Relaxed point defects in BaSc2Se4 (Pnma)

Each is one defect in a periodic cell, named by the atoms that it adds and removes. Nearby atoms may have rearranged, and its site needn't be the most stable one. Unless it was free, the lattice is the bulk crystal's, which may come from another functional.

One Se vacancy (Ba12Sc24Se47, charge +2), relaxed in r2SCAN+rVV10:
83
Lattice="0 -11.969 0 -12.4109 0 0 0 0 -14.4843" pbc="T T T"
Se -4.705 -10.973 -14.172
Se -4.698 -6.979 -14.17
Se -4.699 -2.997 -14.171
Se -1.034 -10.971 -13.418
Se -1.029 -6.984 -13.346
Se -1.027 -2.989 -13.345
Sc -7.155 -10.97 -13.076
Sc -7.152 -6.972 -13.072
Sc -7.153 -3.002 -13.07
Sc -11.656 -8.987 -12.953
Sc -11.656 -0.983 -12.955
Sc -11.646 -4.985 -12.907
Se -9.863 -10.972 -12.342
Se -9.862 -6.99 -12.331
Se -9.862 -2.984 -12.332
Ba -3.251 -8.971 -12.082
Ba -3.251 -1.007 -12.082
Ba -3.249 -4.989 -12.038
Se -6.526 -8.967 -11.357
Se -6.526 -1.004 -11.357
Se -6.516 -4.987 -11.344
Se -0.31 -4.986 -10.355
Se -0.276 -9.041 -10.337
Se -0.277 -0.933 -10.336
Ba -9.421 -8.958 -9.752
Ba -9.423 -1.018 -9.751
Ba -9.444 -4.986 -9.691
Se -3.776 -10.972 -9.461
Se -3.653 -7.006 -9.379
Se -3.653 -2.97 -9.378
Sc -1.284 -10.971 -8.805
Sc -5.517 -8.928 -8.807
Sc -5.443 -4.987 -8.81
Sc -5.519 -1.045 -8.81
Sc -0.959 -6.987 -8.67
Sc -0.96 -2.984 -8.67
Se -7.342 -10.972 -8.312
Se -7.259 -6.965 -8.328
Se -7.259 -3.008 -8.327
Se -10.897 -7.024 -7.563
Se -10.897 -2.95 -7.563
Se -1.339 -9.074 -6.913
Se -1.469 -4.988 -6.913
Se -1.339 -0.901 -6.912
Se -5.174 -8.99 -6.182
Se -5.17 -4.989 -6.166
Se -5.175 -0.985 -6.183
Sc -11.401 -4.988 -5.86
Sc -6.954 -10.971 -5.677
Sc -6.949 -6.972 -5.68
Sc -6.95 -3.001 -5.68
Sc -11.439 -8.778 -5.602
Sc -11.439 -1.2 -5.602
Se -8.786 -8.988 -5.117
Se -8.739 -4.987 -5.076
Se -8.786 -0.986 -5.117
Ba -2.968 -10.972 -4.796
Ba -2.971 -6.997 -4.831
Ba -2.973 -2.977 -4.831
Se -12.017 -10.972 -4.184
Se -12.113 -6.882 -4.053
Se -12.115 -3.096 -4.053
Se -5.895 -10.973 -3.151
Se -5.89 -6.989 -3.157
Se -5.891 -2.989 -3.156
Ba -9.162 -10.97 -2.419
Ba -9.16 -6.968 -2.405
Ba -9.161 -3.004 -2.405
Se -2.533 -8.981 -2.183
Se -2.558 -4.987 -2.181
Se -2.532 -0.994 -2.183
Sc -0.747 -10.973 -1.57
Sc -0.805 -6.976 -1.49
Sc -0.805 -3.002 -1.49
Sc -5.236 -8.977 -1.445
Sc -5.241 -4.989 -1.444
Sc -5.237 -1 -1.445
Se -11.394 -8.966 -1.107
Se -11.406 -4.988 -1.058
Se -11.394 -1.011 -1.108
Se -7.689 -8.976 -0.337
Se -7.695 -4.987 -0.337
Se -7.688 -0.999 -0.335

One Ba vacancy (Ba11Sc24Se48, charge -2), relaxed in r2SCAN+rVV10:
83
Lattice="0 -11.969 0 -12.4109 0 0 0 0 -14.4843" pbc="T T T"
Se -4.734 -10.974 -14.133
Se -4.723 -6.974 -14.142
Se -4.724 -3.003 -14.142
Se -1.028 -10.971 -13.44
Se -1.028 -6.971 -13.392
Se -1.03 -3.004 -13.392
Sc -7.19 -10.971 -13.059
Sc -7.179 -6.982 -13.066
Sc -7.179 -2.995 -13.064
Sc -11.672 -8.981 -12.93
Sc -11.663 -4.984 -12.91
Sc -11.674 -0.989 -12.933
Se -9.877 -10.974 -12.316
Se -9.87 -6.982 -12.318
Se -9.869 -2.992 -12.318
Ba -3.235 -8.982 -12.068
Ba -3.235 -1 -12.068
Ba -3.242 -4.99 -12.042
Se -6.537 -8.973 -11.354
Se -6.534 -4.989 -11.351
Se -6.537 -0.999 -11.356
Se -0.321 -8.974 -10.393
Se -0.323 -4.987 -10.367
Se -0.321 -1 -10.393
Ba -9.449 -8.975 -9.679
Ba -9.452 -4.988 -9.681
Ba -9.448 -1.002 -9.678
Se -3.678 -10.975 -9.456
Se -3.67 -6.985 -9.424
Se -3.668 -2.991 -9.422
Sc -5.456 -8.989 -8.782
Sc -5.445 -4.988 -8.783
Sc -5.458 -0.992 -8.782
Sc -0.995 -10.973 -8.645
Sc -0.973 -7.002 -8.632
Sc -0.969 -2.973 -8.63
Se -7.249 -10.972 -8.326
Se -7.24 -6.971 -8.341
Se -7.241 -3.004 -8.341
Se -10.911 -10.973 -7.6
Se -10.905 -6.977 -7.581
Se -10.903 -3 -7.582
Se -1.495 -9.006 -6.928
Se -1.51 -4.988 -6.867
Se -1.496 -0.969 -6.928
Se -5.156 -8.995 -6.177
Se -5.155 -0.983 -6.178
Se -5.131 -4.988 -6.145
Sc -11.465 -8.997 -5.825
Sc -11.445 -4.987 -5.815
Sc -11.465 -0.98 -5.825
Sc -6.866 -10.972 -5.661
Sc -6.92 -7.006 -5.699
Sc -6.921 -2.966 -5.699
Se -8.733 -8.979 -5.102
Se -8.735 -4.987 -5.087
Se -8.736 -0.997 -5.1
Ba -2.948 -7.16 -4.78
Ba -2.948 -2.816 -4.781
Se -12.074 -10.975 -4.133
Se -12.078 -6.989 -4.106
Se -12.077 -2.988 -4.105
Se -5.881 -10.975 -3.124
Se -5.88 -6.989 -3.134
Se -5.881 -2.991 -3.136
Ba -9.171 -10.969 -2.465
Ba -9.169 -6.991 -2.459
Ba -9.17 -2.983 -2.457
Se -2.532 -4.988 -2.201
Se -2.544 -8.954 -2.069
Se -2.544 -1.025 -2.07
Sc -0.814 -10.975 -1.676
Sc -0.757 -6.999 -1.559
Sc -0.758 -2.982 -1.559
Sc -5.224 -9.002 -1.452
Sc -5.225 -0.979 -1.452
Sc -5.211 -4.99 -1.443
Se -11.379 -8.985 -1.088
Se -11.369 -4.99 -1.074
Se -11.378 -0.993 -1.091
Se -7.692 -4.988 -0.356
Se -7.702 -8.975 -0.339
Se -7.701 -1.001 -0.336

One Sc vacancy (Ba12Sc23Se48, charge -3), relaxed in r2SCAN+rVV10:
83
Lattice="0 -11.969 0 -12.4109 0 0 0 0 -14.4843" pbc="T T T"
Se -4.694 -10.973 -14.079
Se -4.697 -6.99 -14.134
Se -4.699 -2.984 -14.135
Se -1.04 -10.969 -13.419
Se -1.036 -6.989 -13.406
Se -1.036 -2.984 -13.405
Sc -7.175 -10.968 -13.057
Sc -7.158 -6.998 -13.07
Sc -7.159 -2.976 -13.069
Sc -11.664 -8.98 -12.932
Sc -11.67 -4.983 -12.914
Sc -11.665 -0.986 -12.933
Se -9.88 -10.972 -12.309
Se -9.876 -6.986 -12.322
Se -9.878 -2.987 -12.322
Ba -3.247 -8.974 -12.009
Ba -3.246 -4.989 -12.046
Ba -3.247 -1.004 -12.009
Se -6.525 -8.957 -11.368
Se -6.534 -4.988 -11.358
Se -6.525 -1.011 -11.371
Se -0.309 -8.98 -10.383
Se -0.327 -4.985 -10.39
Se -0.309 -0.991 -10.382
Ba -9.439 -4.986 -9.68
Ba -9.406 -9 -9.646
Ba -9.404 -0.976 -9.645
Se -3.64 -10.972 -9.392
Se -3.676 -6.974 -9.433
Se -3.675 -3 -9.432
Sc -5.458 -4.987 -8.78
Sc -5.496 -9.045 -8.704
Sc -1.003 -6.991 -8.673
Sc -1 -2.981 -8.67
Sc -5.495 -0.935 -8.708
Sc -0.953 -10.971 -8.643
Se -7.231 -10.971 -8.335
Se -7.248 -6.973 -8.342
Se -7.248 -3 -8.34
Se -10.907 -10.971 -7.565
Se -10.944 -6.969 -7.606
Se -10.942 -3.004 -7.607
Se -1.473 -8.968 -6.905
Se -1.486 -4.986 -6.915
Se -1.474 -1.003 -6.905
Se -5.151 -8.891 -6.155
Se -5.154 -1.08 -6.155
Se -5.209 -4.986 -6.149
Sc -11.375 -8.955 -5.78
Sc -11.404 -4.985 -5.813
Sc -11.375 -1.017 -5.78
Sc -6.958 -7.06 -5.683
Sc -6.96 -2.911 -5.68
Se -8.836 -8.853 -5.073
Se -8.747 -4.988 -5.079
Se -8.839 -1.117 -5.071
Ba -3.107 -10.969 -4.882
Ba -2.995 -6.972 -4.827
Ba -2.995 -3 -4.828
Se -12.123 -10.973 -4.121
Se -12.137 -6.949 -4.101
Se -12.138 -3.024 -4.101
Se -5.806 -10.971 -3.075
Se -5.879 -6.981 -3.105
Se -5.877 -2.997 -3.105
Ba -9.047 -10.967 -2.68
Ba -9.178 -6.973 -2.461
Ba -9.178 -2.996 -2.461
Se -2.524 -8.979 -2.178
Se -2.522 -0.994 -2.178
Se -2.544 -4.987 -2.136
Sc -0.729 -10.974 -1.601
Sc -0.745 -6.999 -1.577
Sc -0.747 -2.98 -1.576
Sc -5.227 -9.031 -1.433
Sc -5.238 -4.988 -1.419
Sc -5.228 -0.943 -1.436
Se -11.349 -8.994 -1.096
Se -11.384 -4.988 -1.07
Se -11.35 -0.981 -1.098
Se -7.706 -8.991 -0.356
Se -7.704 -0.981 -0.353
Se -7.7 -4.986 -0.334

One interstitial Se atom (Ba12Sc24Se49, charge -2), relaxed in r2SCAN+rVV10:
85
Lattice="0 -11.969 0 -12.4109 0 0 0 0 -14.4843" pbc="T T T"
Se -4.663 -2.994 -14.262
Se -4.731 -10.945 -14.214
Se -4.727 -7.011 -14.215
Se -1.021 -10.955 -13.449
Se -1.022 -6.997 -13.446
Se -1.03 -2.993 -13.423
Sc -7.235 -10.913 -13.156
Sc -7.232 -7.034 -13.16
Sc -11.67 -8.975 -12.964
Sc -11.651 -4.972 -12.92
Sc -11.651 -1.009 -12.919
Sc -6.955 -2.992 -12.794
Se -9.923 -10.953 -12.369
Se -9.921 -6.999 -12.373
Se -9.849 -2.993 -12.313
Ba -3.22 -5.074 -12.176
Ba -3.219 -0.919 -12.182
Ba -3.25 -8.978 -12.065
Se -6.522 -8.975 -11.408
Se -6.785 -0.671 -11.351
Se -6.777 -5.316 -11.349
Se -4.976 -2.99 -10.806
Se -0.315 -8.977 -10.402
Se -0.369 -4.957 -10.383
Se -0.369 -1.028 -10.384
Ba -9.406 -8.979 -9.726
Ba -9.498 -5.006 -9.677
Ba -9.499 -0.98 -9.674
Se -3.652 -10.995 -9.456
Se -3.654 -6.965 -9.452
Sc -5.426 -4.857 -8.911
Sc -5.425 -1.127 -8.914
Sc -5.469 -8.979 -8.847
Sc -0.982 -10.971 -8.697
Sc -0.982 -6.985 -8.696
Sc -0.97 -2.993 -8.562
Se -7.229 -6.987 -8.351
Se -7.229 -10.97 -8.35
Se -7.344 -2.993 -8.294
Se -3.52 -2.994 -8.264
Se -10.901 -10.945 -7.598
Se -10.901 -7.011 -7.6
Se -10.898 -2.995 -7.542
Se -1.489 -8.978 -6.923
Se -1.386 -5.093 -6.84
Se -1.386 -0.893 -6.841
Se -5.166 -8.978 -6.197
Se -5.228 -5.037 -6.159
Se -5.229 -0.95 -6.162
Sc -11.426 -8.978 -5.833
Sc -11.384 -5.004 -5.794
Sc -11.384 -0.983 -5.795
Sc -6.969 -10.96 -5.73
Sc -6.969 -6.997 -5.731
Sc -6.94 -2.994 -5.695
Se -8.76 -8.978 -5.056
Se -8.733 -4.992 -5.059
Se -8.733 -0.993 -5.057
Ba -2.974 -2.993 -4.928
Ba -2.986 -10.97 -4.831
Ba -2.985 -6.987 -4.831
Se -12.072 -10.96 -4.11
Se -12.072 -6.998 -4.11
Se -12.073 -2.994 -4.106
Se -5.889 -10.967 -3.175
Se -5.891 -6.992 -3.174
Se -5.882 -2.995 -3.178
Ba -9.166 -11.005 -2.449
Ba -9.167 -6.946 -2.45
Ba -9.145 -2.991 -2.408
Se -2.533 -8.978 -2.202
Se -2.537 -4.991 -2.207
Se -2.537 -0.996 -2.205
Sc -0.74 -10.981 -1.599
Sc -0.742 -6.982 -1.597
Sc -0.759 -2.996 -1.597
Sc -5.235 -8.978 -1.496
Sc -5.273 -4.988 -1.471
Sc -5.274 -1.001 -1.47
Se -11.369 -8.978 -1.121
Se -11.38 -4.983 -1.089
Se -11.379 -1.006 -1.088
Se -7.73 -8.977 -0.456
Se -7.68 -4.947 -0.326
Se -7.677 -1.038 -0.322

One interstitial Ba atom (Ba13Sc24Se48, charge +2), loosely relaxed in r2SCAN+rVV10:
85
Lattice="0 -11.969 0 -12.4109 0 0 0 0 -14.4843" pbc="T T T"
Ba -9.875 -2.993 -14.431
Se -4.714 -10.959 -14.174
Se -4.711 -6.971 -14.174
Se -4.587 -2.977 -14.179
Se -1.091 -10.894 -13.403
Se -1.105 -7.04 -13.409
Se -0.866 -2.977 -13.381
Sc -7.154 -10.929 -13.064
Sc -7.148 -6.99 -13.068
Sc -11.651 -8.964 -12.909
Sc -6.858 -2.977 -12.888
Sc -11.819 -5.207 -12.737
Sc -11.794 -0.761 -12.713
Se -9.868 -10.954 -12.3
Se -9.87 -6.957 -12.31
Ba -3.299 -8.967 -12.026
Ba -3.224 -4.982 -12.044
Ba -3.218 -0.977 -12.043
Se -9.868 -2.953 -11.64
Se -6.545 -8.955 -11.352
Se -6.473 -5.039 -11.324
Se -6.47 -0.91 -11.328
Se -0.324 -8.956 -10.38
Se -0.354 -5.004 -10.314
Se -0.354 -0.944 -10.305
Ba -9.445 -8.956 -9.649
Ba -9.412 -5.06 -9.471
Se -3.644 -10.947 -9.412
Se -3.646 -6.973 -9.416
Se -3.649 -2.976 -9.43
Ba -9.405 -0.884 -9.443
Sc -5.408 -8.958 -8.79
Sc -5.395 -4.995 -8.8
Sc -5.395 -0.952 -8.802
Sc -1.003 -10.9 -8.645
Sc -1.001 -7.011 -8.645
Sc -1.009 -2.98 -8.642
Se -7.17 -2.976 -8.409
Se -7.176 -10.909 -8.329
Se -7.179 -7.003 -8.331
Se -10.973 -2.979 -7.553
Se -10.973 -10.903 -7.534
Se -10.968 -7.011 -7.536
Se -1.528 -8.956 -6.872
Se -1.529 -4.981 -6.91
Se -1.531 -0.969 -6.914
Se -5.153 -4.991 -6.171
Se -5.159 -0.96 -6.17
Se -5.148 -8.958 -6.149
Sc -11.474 -8.96 -5.766
Sc -11.509 -4.995 -5.83
Sc -6.861 -2.98 -5.83
Sc -11.513 -0.957 -5.832
Sc -6.945 -10.911 -5.696
Sc -6.941 -7.001 -5.698
Se -8.742 -5.012 -5.282
Se -8.742 -0.936 -5.295
Se -8.754 -8.952 -5.071
Ba -2.985 -10.958 -4.812
Ba -2.982 -6.955 -4.809
Ba -2.976 -2.983 -4.835
Se -12.123 -10.959 -4.091
Se -12.12 -6.964 -4.093
Se -12.126 -2.976 -4.102
Se -5.864 -2.98 -3.192
Se -5.908 -10.965 -3.148
Se -5.909 -6.963 -3.144
Ba -9.089 -2.96 -3.022
Ba -9.176 -10.963 -2.459
Ba -9.178 -6.945 -2.456
Se -2.616 -8.967 -2.194
Se -2.548 -4.98 -2.181
Se -2.547 -0.98 -2.186
Sc -0.817 -10.876 -1.597
Sc -0.818 -7.064 -1.601
Sc -0.84 -2.982 -1.587
Sc -5.181 -4.987 -1.49
Sc -5.185 -0.972 -1.49
Sc -5.284 -8.965 -1.432
Se -11.388 -8.966 -1.083
Se -11.508 -5.128 -1.12
Se -11.497 -0.839 -1.118
Se -7.598 -4.94 -0.353
Se -7.74 -8.958 -0.34
Se -7.605 -1.016 -0.346

One interstitial Sc atom (Ba12Sc25Se48, charge +3), relaxed in r2SCAN+rVV10:
85
Lattice="0 -11.969 0 -12.4109 0 0 0 0 -14.4843" pbc="T T T"
Se -4.626 -10.968 -14.198
Se -4.732 -6.99 -14.165
Se -4.634 -3.009 -14.198
Sc -9.416 -1.005 -13.674
Se -1.155 -10.915 -13.431
Se -1.109 -6.987 -13.434
Se -1.146 -3.052 -13.426
Sc -6.949 -10.807 -13.065
Sc -7.197 -6.987 -13.098
Sc -6.96 -3.172 -13.059
Sc -11.756 -8.888 -12.91
Sc -11.755 -5.079 -12.913
Sc -12.178 -0.988 -12.735
Se -9.947 -10.955 -12.288
Se -9.909 -6.99 -12.325
Se -9.931 -3.03 -12.288
Ba -3.28 -8.948 -11.99
Ba -3.279 -5.028 -11.993
Ba -3.386 -1.007 -11.994
Se -6.68 -1.002 -11.454
Se -6.547 -8.93 -11.336
Se -6.544 -5.048 -11.334
Se -0.338 -8.99 -10.377
Se -0.336 -4.985 -10.378
Se -0.421 -1.006 -10.289
Ba -9.466 -8.964 -9.627
Ba -9.466 -5.016 -9.626
Ba -9.49 -1.004 -9.574
Se -3.707 -10.979 -9.399
Se -3.676 -6.988 -9.359
Se -3.706 -3 -9.398
Sc -5.456 -8.975 -8.757
Sc -5.456 -5.001 -8.759
Sc -5.488 -1.003 -8.788
Sc -0.985 -6.988 -8.665
Sc -1.03 -10.937 -8.619
Sc -1.029 -3.045 -8.618
Se -7.25 -10.975 -8.358
Se -7.251 -3.001 -8.358
Se -7.245 -6.988 -8.331
Se -10.962 -10.969 -7.569
Se -10.939 -6.989 -7.567
Se -10.96 -3.01 -7.57
Se -1.501 -8.966 -6.889
Se -1.501 -5.012 -6.887
Se -1.507 -1.005 -6.892
Se -5.171 -1.004 -6.181
Se -5.177 -8.984 -6.148
Se -5.175 -4.995 -6.149
Sc -11.439 -8.976 -5.806
Sc -11.44 -5.001 -5.806
Sc -11.458 -1.007 -5.817
Sc -6.945 -10.982 -5.726
Sc -6.957 -6.989 -5.703
Sc -6.943 -2.997 -5.726
Se -8.742 -8.977 -5.128
Se -8.743 -4.998 -5.128
Se -8.743 -1.005 -5.134
Ba -2.955 -10.972 -4.835
Ba -2.976 -6.99 -4.811
Ba -2.956 -3.005 -4.834
Se -12.074 -10.989 -4.08
Se -12.084 -6.989 -4.096
Se -12.073 -2.991 -4.076
Se -5.832 -10.985 -3.166
Se -5.833 -2.994 -3.164
Se -5.888 -6.99 -3.149
Ba -9.14 -10.933 -2.58
Ba -9.141 -3.039 -2.579
Ba -9.163 -6.987 -2.474
Se -2.522 -8.968 -2.176
Se -2.522 -5.006 -2.173
Se -2.396 -1.005 -2.204
Sc -0.739 -10.868 -1.595
Sc -0.721 -6.988 -1.594
Sc -0.739 -3.109 -1.589
Sc -4.968 -1.004 -1.586
Sc -5.209 -8.961 -1.471
Sc -5.212 -5.018 -1.469
Se -11.346 -4.994 -1.053
Se -11.348 -8.984 -1.049
Se -11.302 -1.002 -0.923
Se -7.428 -1.003 -0.543
Se -7.694 -9.001 -0.361
Se -7.696 -4.974 -0.363

Ba in place of one Sc atom (Ba13Sc23Se48, charge -1), loosely relaxed in r2SCAN+rVV10:
84
Lattice="0 -11.969 0 -12.4109 0 0 0 0 -14.4843" pbc="T T T"
Se -4.683 -6.985 -14.159
Se -4.684 -2.992 -14.16
Se -4.677 -10.974 -14.113
Se -1.018 -10.972 -13.404
Se -1.026 -6.992 -13.385
Se -1.026 -2.982 -13.385
Sc -7.135 -6.979 -13.065
Sc -7.134 -2.996 -13.065
Sc -7.132 -10.972 -13.049
Sc -11.65 -8.977 -12.927
Sc -11.665 -4.984 -12.899
Sc -11.649 -0.992 -12.927
Se -9.85 -10.973 -12.334
Se -9.859 -6.975 -12.348
Se -9.858 -3.001 -12.347
Ba -3.21 -8.978 -12.051
Ba -3.235 -4.99 -12.073
Ba -3.211 -1.004 -12.049
Se -6.465 -8.912 -11.41
Se -6.467 -1.06 -11.41
Se -6.522 -4.987 -11.344
Se -0.283 -8.983 -10.371
Se -0.312 -4.987 -10.378
Se -0.282 -0.99 -10.371
Ba -9.428 -8.954 -9.714
Ba -9.441 -4.987 -9.674
Ba -9.428 -1.024 -9.716
Se -3.636 -6.949 -9.453
Se -3.634 -3.029 -9.453
Se -3.575 -10.973 -9.406
Se -7.106 -10.972 -8.844
Sc -5.388 -8.941 -8.835
Sc -5.464 -4.986 -8.81
Sc -5.385 -1.035 -8.836
Sc -0.959 -6.986 -8.666
Sc -0.958 -2.99 -8.665
Sc -0.908 -10.972 -8.647
Se -7.246 -6.983 -8.331
Se -7.247 -2.989 -8.329
Se -10.924 -6.977 -7.576
Se -10.924 -3 -7.576
Se -10.789 -10.973 -7.493
Se -1.475 -8.981 -6.908
Se -1.495 -4.987 -6.918
Se -1.474 -0.994 -6.908
Se -5.116 -8.832 -6.231
Se -5.179 -4.99 -6.164
Se -5.115 -1.144 -6.233
Ba -7.379 -10.972 -5.88
Sc -11.456 -8.93 -5.754
Sc -11.444 -4.988 -5.802
Sc -11.454 -1.046 -5.753
Sc -6.969 -6.939 -5.653
Sc -6.968 -3.038 -5.652
Se -8.76 -4.987 -5.05
Ba -3.065 -10.971 -4.86
Se -8.962 -8.633 -4.873
Se -8.96 -1.342 -4.872
Ba -2.975 -6.969 -4.801
Ba -2.975 -3.007 -4.802
Se -12.131 -10.974 -4.104
Se -12.166 -6.932 -4.077
Se -12.166 -3.046 -4.077
Se -5.843 -10.973 -3.057
Se -5.888 -6.983 -3.117
Se -5.888 -2.997 -3.117
Ba -9.173 -10.972 -2.433
Ba -9.206 -6.918 -2.318
Ba -9.208 -3.053 -2.317
Se -2.549 -8.986 -2.178
Se -2.549 -0.99 -2.177
Se -2.558 -4.989 -2.138
Sc -0.772 -10.976 -1.582
Sc -0.788 -6.998 -1.554
Sc -0.79 -2.986 -1.555
Sc -5.23 -8.999 -1.423
Sc -5.221 -4.99 -1.431
Sc -5.232 -0.978 -1.424
Se -11.393 -8.982 -1.088
Se -11.439 -4.99 -1.051
Se -11.394 -0.996 -1.088
Se -7.693 -8.985 -0.33
Se -7.663 -4.987 -0.307
Se -7.694 -0.991 -0.329

Sc in place of one Ba atom (Ba11Sc25Se48, charge +1), relaxed in r2SCAN+rVV10:
84
Lattice="0 -11.969 0 -12.4109 0 0 0 0 -14.4843" pbc="T T T"
Se -4.726 -2.997 -14.15
Se -4.738 -10.973 -14.135
Se -4.725 -6.977 -14.149
Se -1.015 -10.97 -13.423
Se -1.021 -6.97 -13.376
Se -1.021 -3.002 -13.377
Sc -7.201 -10.969 -13.076
Sc -7.179 -6.963 -13.066
Sc -7.18 -3.01 -13.065
Sc -11.645 -8.976 -12.972
Sc -11.647 -0.992 -12.973
Sc -11.648 -4.983 -12.935
Se -9.877 -10.972 -12.308
Se -9.866 -6.976 -12.313
Se -9.867 -2.995 -12.312
Ba -3.223 -8.976 -12.105
Ba -3.254 -4.988 -12.059
Ba -3.223 -1.002 -12.103
Se -6.516 -8.978 -11.353
Se -6.516 -0.992 -11.354
Se -6.543 -4.986 -11.319
Se -0.322 -8.937 -10.394
Se -0.323 -1.036 -10.393
Se -0.352 -4.985 -10.35
Ba -9.451 -8.961 -9.697
Ba -9.481 -4.986 -9.663
Ba -9.451 -1.013 -9.696
Se -3.688 -6.997 -9.408
Se -3.688 -2.978 -9.406
Se -3.653 -10.973 -9.304
Sc -5.562 -8.9 -8.865
Sc -5.562 -1.072 -8.866
Sc -0.723 -10.97 -8.771
Sc -5.457 -4.986 -8.787
Sc -1.009 -6.959 -8.664
Sc -1.008 -3.012 -8.662
Se -7.249 -10.971 -8.323
Se -7.266 -6.965 -8.275
Se -7.264 -3.007 -8.274
Se -10.822 -10.971 -7.558
Se -10.97 -7.002 -7.567
Se -10.97 -2.971 -7.567
Se -1.487 -9.096 -6.894
Se -1.543 -4.988 -6.876
Se -1.488 -0.877 -6.892
Sc -3.366 -10.972 -6.714
Se -5.109 -9.054 -6.183
Se -5.11 -0.92 -6.183
Se -5.127 -4.988 -6.135
Sc -11.491 -4.987 -5.813
Sc -11.385 -8.994 -5.748
Sc -11.385 -0.98 -5.749
Sc -6.977 -10.972 -5.632
Sc -6.946 -6.924 -5.63
Sc -6.946 -3.051 -5.632
Se -8.711 -8.951 -5.079
Se -8.748 -4.987 -5.091
Se -8.712 -1.021 -5.08
Ba -2.934 -7.113 -4.74
Ba -2.935 -2.862 -4.742
Se -12.057 -10.972 -4.123
Se -12.082 -6.991 -4.103
Se -12.082 -2.984 -4.103
Se -5.895 -10.973 -3.15
Se -5.883 -6.996 -3.148
Se -5.884 -2.983 -3.147
Ba -9.172 -10.969 -2.414
Ba -9.183 -6.981 -2.41
Ba -9.182 -2.989 -2.411
Se -2.54 -4.988 -2.185
Se -2.553 -8.966 -2.086
Se -2.552 -1.01 -2.088
Sc -0.827 -10.974 -1.651
Sc -0.776 -7.003 -1.535
Sc -0.777 -2.975 -1.535
Sc -5.226 -0.969 -1.452
Sc -5.225 -9.007 -1.45
Sc -5.205 -4.988 -1.433
Se -11.39 -8.982 -1.105
Se -11.389 -4.989 -1.081
Se -11.39 -0.994 -1.106
Se -7.698 -8.968 -0.323
Se -7.686 -4.986 -0.347
Se -7.697 -1.006 -0.321
